Relaxed structures: amorphous Zn67Ga26Sn7 oxide

A learned potential made each cell by melting and quenching, and DFT then relaxed it at 0 K.

A cell of the glass, with its volume free (Ga12O55Sn3Zn31), relaxed in r2SCAN+rVV10:
101
Lattice="10.8296 0 0 0 10.8296 0 0 0 10.8296" pbc="T T T"
O 9.174 10.738 0.143
O 4.446 8.362 0.392
O 5.665 2.524 0.499
Zn 0.038 9.603 0.645
Zn 3.106 4.085 0.727
O 1.389 5.011 0.948
O 4.437 5.547 0.87
Sn 7.423 3.239 1.027
O 10.58 7.641 1.024
Ga 8.693 7.831 1.128
O 6.138 10.614 1.071
Ga 7.883 10.747 1.488
Sn 4.676 1.169 1.64
O 9.057 4.294 1.556
O 3.193 2.544 1.909
Ga 0.033 4.309 1.87
Zn 5.787 6.094 2.107
O 7.683 6.689 2.101
O 0.527 10.596 2.197
O 8.118 1.61 2.267
Zn 4.154 8.482 2.281
O 8.564 9.271 2.337
O 0.331 2.689 2.585
O 2.269 8.2 2.619
Zn 10.084 1.15 2.742
O 6.692 4.298 2.686
O 3.779 10.47 2.739
Zn 0.666 7.229 2.823
Ga 8.422 5.315 3.054
O 10.398 5.656 3.222
Ga 2.033 2.566 3.326
O 5.345 1.629 3.529
O 5.3 7.452 3.459
Sn 1.829 9.936 3.575
Zn 5.752 3.474 4.143
Zn 9.408 9.302 4.143
O 2.025 4.206 4.168
Zn 7.495 0.929 4.274
Ga 4.654 0.073 4.437
O 1.824 1.063 4.368
O 6.365 10.143 4.405
O 9.402 0.398 4.463
O 0.394 8.622 4.462
Ga 6.44 8.308 4.609
Zn 0.284 4.672 4.8
O 8.093 5.049 4.919
O 8.227 7.94 4.939
O 3.176 9.742 5.14
Zn 0.075 1.26 5.474
O 7.117 2.369 5.533
O 10.258 3.073 5.501
O 4.729 3.996 5.65
Zn 3.032 4.798 5.661
Ga 8.517 3.465 5.869
Ga 8.615 6.504 5.997
O 10.408 5.996 6.144
Zn 0.755 7.601 6.109
Zn 3.7 8.105 6.113
O 4.638 0.672 6.264
O 2.535 6.655 6.299
O 5.626 8.204 6.327
Zn 5.328 2.499 6.646
O 0.941 0.167 6.753
Ga 2.782 0.125 6.877
Zn 5.365 9.999 7.257
O 1.772 4.351 7.392
Zn 10.725 4.671 7.598
O 8.816 3.757 7.705
O 7.955 6.627 7.7
O 0.069 8.29 7.836
O 3.354 9.356 7.779
Zn 2.925 5.772 8.118
Zn 6.249 7.447 8.107
Zn 10.631 10.256 8.062
O 8.98 0.433 8.333
O 3.013 1.368 8.264
Zn 7.821 1.956 8.397
O 6.043 2.621 8.421
Zn 1.982 2.987 8.691
O 4.797 6.313 8.812
Zn 9.463 7.36 8.76
Zn 1.891 8.611 8.812
O 6.298 9.463 8.807
Ga 8.571 4.526 9.42
O 10.141 5.531 9.36
Zn 8.102 9.9 9.443
Zn 4.548 1.957 9.465
O 3.591 3.793 9.65
Zn 5.415 4.492 9.581
O 2.254 6.883 9.655
O 0.921 9.984 9.799
Zn 2.096 0.659 10.032
O 0.878 2.175 10.035
Zn 10.021 1.423 10.086
O 8.563 2.73 10.184
O 8.359 8.108 10.17
Zn 5.175 9.845 10.336
O 7.087 4.856 10.432
Ga 3.975 6.82 10.467
Zn 0.64 6.34 10.629
O 3.9 0.516 10.683

A cell of the glass, with its volume free (Ga12O54Sn3Zn30), relaxed in r2SCAN+rVV10:
99
Lattice="10.5931 0 0 0 10.5931 0 0 0 10.5931" pbc="T T T"
Zn 8.052 4.274 0.209
Sn 4.808 5.257 0.525
O 1.069 6.421 0.522
O 3.972 1.597 0.561
O 3.782 7.17 0.567
Zn 10.331 10.167 0.596
O 6.131 9.218 0.842
O 9.682 8.227 1.103
Ga 5.35 0.427 1.168
O 6.232 6.487 1.209
Zn 1.919 8.067 1.195
Zn 7.945 1.726 1.312
O 1.402 3.656 1.355
O 1.25 0.315 1.529
Ga 4.838 8.217 1.709
Zn 7.799 9.083 1.747
O 8.846 0.107 1.798
Zn 3.12 2.89 1.821
O 7.766 3.51 1.988
O 4.024 9.932 2.022
O 4.55 4.202 2.207
O 6.196 1.297 2.583
Ga 0.869 4.686 2.729
O 9.872 5.674 2.699
Ga 9.643 7.465 2.897
Zn 6.065 3.376 3.091
O 1.992 8.428 3.079
Zn 6.517 6.327 3.176
O 7.805 7.762 3.204
Sn 2.379 10.434 3.162
O 4.901 7.529 3.39
Zn 9.756 0.125 3.492
Zn 8.848 4.035 3.489
O 2.723 1.936 3.561
O 0.048 3.435 3.993
O 1.891 5.529 3.993
O 9.901 8.787 4.132
O 7.096 4.789 4.158
Ga 6.792 0.814 4.26
O 0.825 0.361 4.501
O 8.535 1.288 4.474
Zn 2.837 7.195 4.486
Ga 4.956 8.827 4.763
O 3.699 10.197 4.812
O 6.561 9.711 4.938
Zn 4.051 1.59 4.965
O 5.823 2.195 5.072
Sn 1.193 2.293 5.207
Zn 8.144 8.483 5.258
Ga 0.881 5.548 5.597
Zn 0.534 9.212 5.619
Zn 7.666 5.239 5.86
O 1.265 7.33 5.885
O 4.265 7.569 5.889
Zn 8.844 0.922 6.332
O 9.741 5.294 6.294
O 2.724 1.644 6.389
O 1.609 4.011 6.428
O 7.442 7.127 6.544
O 9.304 9.582 6.584
O 10.431 1.97 6.806
Zn 5.902 2.108 7.03
Zn 3.428 10.372 7.242
Zn 5.618 7.503 7.284
O 1.583 9.741 7.281
Zn 10.396 3.813 7.505
O 7.441 1.09 7.629
O 7.595 4.483 7.637
O 4.758 3.566 7.708
Zn 2.873 2.995 7.847
Zn 1.293 7.865 7.768
Zn 8.78 6.186 7.911
Zn 0.733 0.679 8.112
O 4.711 0.949 8.186
O 4.635 8.946 8.292
Ga 5.972 4.726 8.417
Ga 9.076 9.17 8.353
O 2.542 6.708 8.6
O 10.101 7.605 8.668
Zn 6.119 10.279 8.819
O 5.51 6.413 9.013
O 7.427 8.834 9.015
Zn 8.334 1.459 9.238
O 1.743 1.911 9.236
O 0.356 4.591 9.163
O 9.842 10.578 9.331
Ga 3.553 8.013 9.421
Zn 5.018 2.314 9.652
Ga 1.895 5.411 9.753
O 8.457 5.999 10.017
O 3.361 4.379 10.082
Zn 6.927 7.348 10.128
O 6.123 3.97 10.165
O 2.294 9.185 10.184
O 6.58 1.076 10.388
O 9.155 2.659 10.41
Zn 0.476 2.964 10.385
Ga 10.023 6.861 10.437
Zn 2.463 0.511 10.502

A cell of the glass, with its volume free (Ga12O55Sn3Zn31), relaxed in r2SCAN+rVV10:
101
Lattice="10.7319 0 0 0 10.7319 0 0 0 10.7319" pbc="T T T"
Zn 8.578 5.777 0.046
O 0.487 8.777 0.015
O 4.238 6.533 0.064
Zn 3.659 0.992 0.343
O 3.448 9.661 0.425
O 2.005 2.085 0.485
O 7.348 7.194 0.564
O 8.461 3.987 0.747
O 1.875 5.729 0.845
Ga 10.475 10.182 1.032
Zn 1.867 3.881 1.268
Zn 0.594 7.076 1.356
Zn 6.729 0.575 1.542
Ga 5.302 3.414 1.599
O 4.981 1.535 1.73
O 9.676 6.354 1.795
Zn 3.583 6.163 1.889
O 3.664 4.159 2.185
Zn 9.606 4.402 2.167
Zn 8.317 7.7 2.223
Zn 2.777 9.365 2.237
O 1.135 10.562 2.214
O 9.516 9.317 2.344
Zn 1.153 1.668 2.55
O 0.492 3.405 2.589
O 6.731 9.488 2.56
O 8.076 1.332 2.7
O 1.722 7.817 2.828
O 6.442 4.04 2.853
O 4.791 6.925 3.147
Ga 5.511 8.571 3.543
Zn 8.278 10.376 3.512
Zn 4.378 1.065 3.618
Zn 6.273 5.729 3.604
Zn 0.333 9.088 3.608
O 4.05 9.838 3.632
Zn 7.645 2.838 3.829
O 7.584 7.161 3.914
O 2.564 1.864 3.986
Zn 3.092 3.843 4.006
O 9.022 4.496 4.034
Zn 1.558 6.766 4.508
O 5.462 2.182 4.719
Zn 10.713 3.769 4.705
O 1.589 4.873 4.779
O 10.419 7.609 4.963
Sn 8.838 6.195 5.163
O 10.666 1.89 5.295
O 0.925 10.008 5.289
O 8.655 9.904 5.365
O 4.114 4.732 5.499
O 5.585 8.401 5.468
Zn 3.656 9.29 5.578
Sn 1.755 1.109 5.714
O 7.846 2.19 5.71
O 6.807 5.17 5.659
Ga 5.623 3.712 5.846
O 2.96 7.496 5.767
Zn 4.731 6.56 6.103
Ga 9.193 1.149 6.172
Zn 6.2 1.201 6.253
Ga 7.206 8.911 6.265
Ga 10.253 9.183 6.268
O 3.468 0.246 6.368
O 10.035 5.054 6.376
Zn 2.447 4.455 6.558
O 8.165 7.403 6.76
O 2.183 2.613 6.979
O 6.703 10.391 7.235
O 5.356 2.713 7.38
Zn 1.962 7.392 7.35
O 9.8 0.081 7.524
Zn 7.176 5.817 7.59
O 0.31 8.299 7.674
Zn 3.565 1.592 7.902
O 5.301 6.038 7.91
O 1.694 5.469 8.06
Sn 10.373 4.96 8.289
O 1.86 0.589 8.793
O 7.888 1.816 8.796
O 8.367 4.928 8.796
Zn 5.779 10.515 8.896
Ga 8.73 0.205 9.145
O 2.715 7.988 9.05
Zn 6.103 2.539 9.164
O 10.645 3.23 9.238
O 8.682 9.002 9.246
Ga 10.237 8.081 9.287
O 5.711 8.63 9.281
O 4.648 1.156 9.437
Zn 5.278 5.391 9.648
Zn 1.924 9.67 9.627
Ga 0.854 1.747 9.762
Zn 2.328 6.117 9.794
O 10.407 6.335 9.757
Zn 8.701 3.068 9.932
Ga 4.194 8.24 10.163
Ga 7.213 8.707 10.375
O 10.099 0.698 10.452
O 5.533 3.77 10.53
O 7.197 10.571 10.535

A cell of the glass, with its volume free (Ga12O54Sn3Zn30), relaxed in r2SCAN+rVV10:
99
Lattice="10.6906 0 0 0 10.6906 0 0 0 10.6906" pbc="T T T"
Zn 7.522 7.683 0.079
O 1.411 3.265 0.297
Zn 7.98 2.798 0.373
O 6.82 1.229 0.516
O 0.893 6.847 0.472
O 9.585 1.381 0.617
Zn 4.476 7.03 0.721
O 3.181 8.436 0.653
O 8.608 9.171 0.758
Zn 4.493 9.872 0.824
Zn 5.984 4.507 1.019
Zn 2.739 4.3 1.098
Ga 8.245 0.204 1.193
O 8.798 6.666 1.434
Zn 0.115 2.675 1.581
O 3.306 0.45 1.724
O 0.665 9.285 1.738
O 4.406 3.767 1.929
O 5.672 6.216 1.988
O 7.509 3.718 2.126
Zn 2.072 7.551 2.067
Ga 9.729 8.263 2.078
O 5.902 9.263 2.106
Zn 4.261 1.963 2.203
Ga 8.689 5.111 2.5
O 2.574 5.725 2.64
O 10.366 4.306 2.675
O 0.894 1.59 2.934
Sn 1.847 10.481 2.95
O 8.081 0.588 3.026
Zn 6.751 7.463 3.163
Zn 4.463 5.326 3.341
Ga 6.385 10.499 3.34
O 0.226 7.172 3.423
O 5.581 1.532 3.57
Zn 7.352 2.484 3.625
O 8.549 8.552 3.57
O 2.869 8.823 3.657
Sn 0.984 5.311 3.858
O 7.98 5.868 4.051
Zn 9.256 10.274 4.33
O 0.457 10.051 4.424
O 2.165 3.817 4.541
Ga 1.386 2.188 4.579
O 5.359 7.174 4.582
Zn 1.261 8.186 4.726
O 2.762 0.876 4.771
Zn 9.304 7.159 4.837
Zn 4.414 8.811 4.882
O 5.977 10.019 5.072
Zn 4.634 1.169 5.234
O 4.792 4.525 5.155
O 8.089 2.858 5.303
O 10.375 5.298 5.39
O 2.338 6.352 5.571
Zn 8.385 4.72 5.675
O 8.649 0.204 6.01
O 0.344 1.841 6.041
Ga 3.14 4.684 6.022
Ga 5.62 6.017 5.965
Zn 1.364 10.658 6.151
O 1.601 8.77 6.473
O 9.585 7.758 6.643
Ga 6.949 10.587 6.727
Sn 9.095 2.023 6.892
O 7.2 5.974 6.869
O 5.233 0.911 7.038
Zn 0.277 4.929 7.139
Ga 2.908 7.482 7.055
O 4.206 8.883 7.075
O 2.139 4.011 7.381
O 4.308 6.072 7.358
O 9.096 3.996 7.483
Ga 8.078 7.489 7.614
O 7.038 8.999 7.714
O 2.262 0.536 7.84
Zn 1.572 2.275 7.751
Zn 0.254 8.417 7.828
Ga 3.924 10.6 7.903
O 7.659 1.18 8.107
O 10.461 1.935 8.551
Zn 5.419 8.536 8.648
O 2.052 7.542 8.677
Zn 7.954 4.756 8.895
O 0.403 5.315 8.985
Zn 5.033 5.479 9.083
O 8.454 6.752 9.257
Zn 6.321 0.961 9.386
O 0.081 9.447 9.375
O 4.86 10.336 9.538
Zn 10.271 0.463 9.742
Zn 0.011 3.504 9.684
O 6.293 4.233 9.807
Ga 1.882 6.078 9.752
O 5.789 7.275 9.971
O 3.506 5.506 10.37
O 9.09 4.215 10.519
Zn 9.886 6.094 10.487
Zn 1.425 8.776 10.5

A cell of the glass, with its volume free (Ga12O57Sn4Zn31), relaxed in r2SCAN+rVV10:
104
Lattice="10.7212 0 0 0 10.7212 0 0 0 10.7212" pbc="T T T"
Zn 9.484 1.93 0.061
O 0.68 2.54 0.066
Zn 6.974 3.426 0.079
O 3.302 4.234 0.085
Zn 4.011 6.16 0.112
Zn 7.472 6.391 0.227
O 7.903 8.342 0.153
O 10.556 8.075 0.351
Zn 6.576 0.474 0.524
Ga 9.402 9.603 0.598
Zn 1.718 8.533 0.681
O 5.669 6.592 1.067
Sn 1.528 0.995 1.276
O 0.524 5.089 1.255
O 2.788 7.073 1.318
O 8.451 2.918 1.444
Ga 3.943 3.023 1.368
Ga 5.838 8.462 1.396
Ga 10.202 6.679 1.466
O 5.73 3.437 1.632
O 8.619 5.81 1.72
O 1.756 9.907 2.122
Zn 2.108 5.564 2.333
O 9.554 10.322 2.342
Zn 9.983 3.805 2.387
O 4.495 9.292 2.423
O 6.57 0.699 2.457
O 3.332 1.621 2.493
Zn 5.296 5.305 2.656
O 0.651 2.137 2.824
O 3.447 4.296 2.756
O 7.07 8.283 2.819
Zn 3.359 7.922 3.038
Sn 7.044 2.625 3.063
O 10.419 7.543 3.129
Zn 7.843 9.979 3.181
Zn 4.635 0.268 3.348
Zn 0.337 9.364 3.294
Zn 7.876 6.413 3.356
Zn 2.292 2.847 3.742
O 6.786 4.52 3.777
Zn 9.969 1.023 3.891
O 4.72 6.738 3.872
O 8.713 2.418 4.149
O 10.2 4.846 4.096
O 2.111 6.677 4.086
Zn 5.918 8.144 4.507
O 5.893 1.934 4.708
Sn 0.258 6.53 4.801
Zn 3.575 5.649 5.027
O 0.262 10.402 4.959
O 8.273 10.431 5.031
O 7.24 6.767 5.125
O 5.407 9.934 5.069
O 2.892 3.801 5.319
O 3.173 0.892 5.541
Zn 9.403 3.659 5.452
Ga 6.713 0.461 5.577
Zn 6.463 4.882 5.642
Zn 4.292 2.491 5.751
O 9.725 7.653 5.875
Zn 1.326 0.921 5.99
O 0.176 2.606 6.199
Zn 9.653 9.586 6.179
O 4.912 5.63 6.511
Zn 3.971 10.131 6.487
O 0.932 5.819 6.563
Zn 1.503 3.986 6.677
O 8.254 4.731 6.707
Ga 8.281 6.758 6.665
O 3.929 8.36 7.105
O 6.833 0.667 7.395
O 5.155 3.115 7.39
Ga 5.258 7.185 7.521
O 6.98 7.757 7.635
O 0.966 8.396 7.869
O 1.09 0.789 8.017
Zn 10.54 2.313 8.114
Ga 0.306 6.664 8.125
Zn 4.165 4.581 8.16
O 9.446 9.786 8.159
O 4.152 0.459 8.327
Ga 5.621 1.661 8.352
O 2.417 3.586 8.39
O 9.201 6.589 8.404
Zn 2.753 7.735 8.548
Zn 8.305 0.567 8.604
Ga 8.713 4.496 8.565
O 10.569 4.303 8.734
Zn 2.647 1.718 8.793
O 8.769 2.487 8.889
Ga 0.626 9.903 8.889
O 4.349 6.375 8.966
Zn 8.253 8.352 8.992
O 1.57 6.262 9.446
O 7.365 4.922 9.72
O 2.512 9.277 9.792
Ga 3.962 10.36 10.041
O 5.968 1.922 10.105
Sn 1.369 4.366 10.106
O 8.37 0.294 10.561
O 5.515 9.635 10.642
O 0.23 10.649 10.606
O 3.11 1.219 10.687

A cell of the glass, with its volume free (Ga12O55Sn3Zn31), relaxed in r2SCAN+rVV10:
101
Lattice="10.7008 0 0 0 10.7008 0 0 0 10.7008" pbc="T T T"
O 1.222 2.096 0.006
O 6.095 2.204 0.066
Zn 8.316 7.529 0.091
O 6.186 9.909 0.313
O 9.099 3.516 0.625
Ga 0.609 6.387 0.601
Zn 0.049 9.567 0.841
Zn 2.932 1.846 1.037
Zn 10.256 1.913 1.009
Ga 7.833 10.452 1.003
Zn 3.528 5.127 1.185
O 1.094 8.009 1.211
O 5.253 7.125 1.265
O 8.915 8.951 1.272
O 8.06 6.316 1.624
Ga 5.445 8.919 1.726
Ga 6.063 2.512 1.9
O 4.069 3.321 1.873
O 0.139 5.339 2.085
O 7.489 1.104 2.228
O 10.501 0.329 2.256
Sn 8.931 4.595 2.372
Zn 2.48 8.15 2.44
Zn 6.324 5.996 2.521
O 3.894 9.406 2.47
O 6.937 4.005 2.69
O 2.924 6.184 2.803
O 2.59 1.231 2.863
O 6.763 9.179 2.986
Zn 8.505 7.839 3.062
O 9.675 2.871 3.219
Ga 1.212 0.16 3.46
Ga 1.368 5.441 3.472
Zn 9.008 0.973 3.583
O 5.451 1.971 3.63
Zn 6.368 0.241 3.924
Sn 3.558 2.673 3.881
O 1.73 3.666 3.909
O 8.81 5.801 4.003
O 1.749 9.238 4.051
O 5.934 6.655 4.257
Zn 4.066 6.22 4.474
Zn 3.688 9.389 4.451
Ga 0.223 2.854 4.59
Zn 6.956 3.063 4.557
O 8.58 8.77 4.774
O 0.436 1.057 4.934
O 4.238 4.308 4.874
Zn 6.532 8.507 4.924
O 0.765 6.24 4.983
O 7.74 1.246 5.078
O 5.208 10.133 5.287
Ga 9.768 5.584 5.525
O 3.454 7.713 5.55
O 3.452 1.952 5.845
O 10.206 3.819 5.943
Zn 1.563 7.741 5.944
O 7.296 4.289 5.98
Zn 6.407 5.972 6.105
Ga 9.369 8.567 6.4
Zn 1.153 0.167 6.541
O 0.401 9.094 6.648
O 6.352 7.807 6.73
Zn 4.4 0.352 6.848
Sn 3.937 3.715 6.818
Zn 7.558 0.586 6.912
O 9.351 6.732 6.906
Zn 4.447 7.57 7.195
O 4.699 5.544 7.257
Zn 10.157 2.85 7.612
Ga 7.156 3.478 7.588
O 8.593 9.721 7.688
O 2.716 10.466 7.733
O 5.414 2.802 7.846
O 8.327 2.091 7.99
O 1.737 7.011 7.974
O 5.976 10.695 8.033
O 0.45 1.27 8.063
O 2.604 3.895 8.237
Zn 0.01 6.289 8.245
Zn 6.811 8.913 8.271
O 10.446 4.382 8.731
Zn 2.178 8.746 8.743
Zn 3.031 5.795 8.841
Zn 9.869 10.617 8.863
O 4.039 7.876 9.093
O 7.288 4.298 9.233
Ga 1.887 0.782 9.277
O 6.962 7.459 9.506
Zn 1.297 3.735 9.695
Zn 5.388 3.674 9.68
Zn 5.306 0.493 9.788
O 0.872 9.916 9.783
Zn 8.96 4.912 9.872
Zn 7.966 2.346 10.039
O 9.924 6.627 10.099
Ga 5.322 6.964 10.104
O 3.514 0.974 10.151
O 4.563 5.261 10.202
O 8.965 0.686 10.491
O 1.969 5.351 10.643
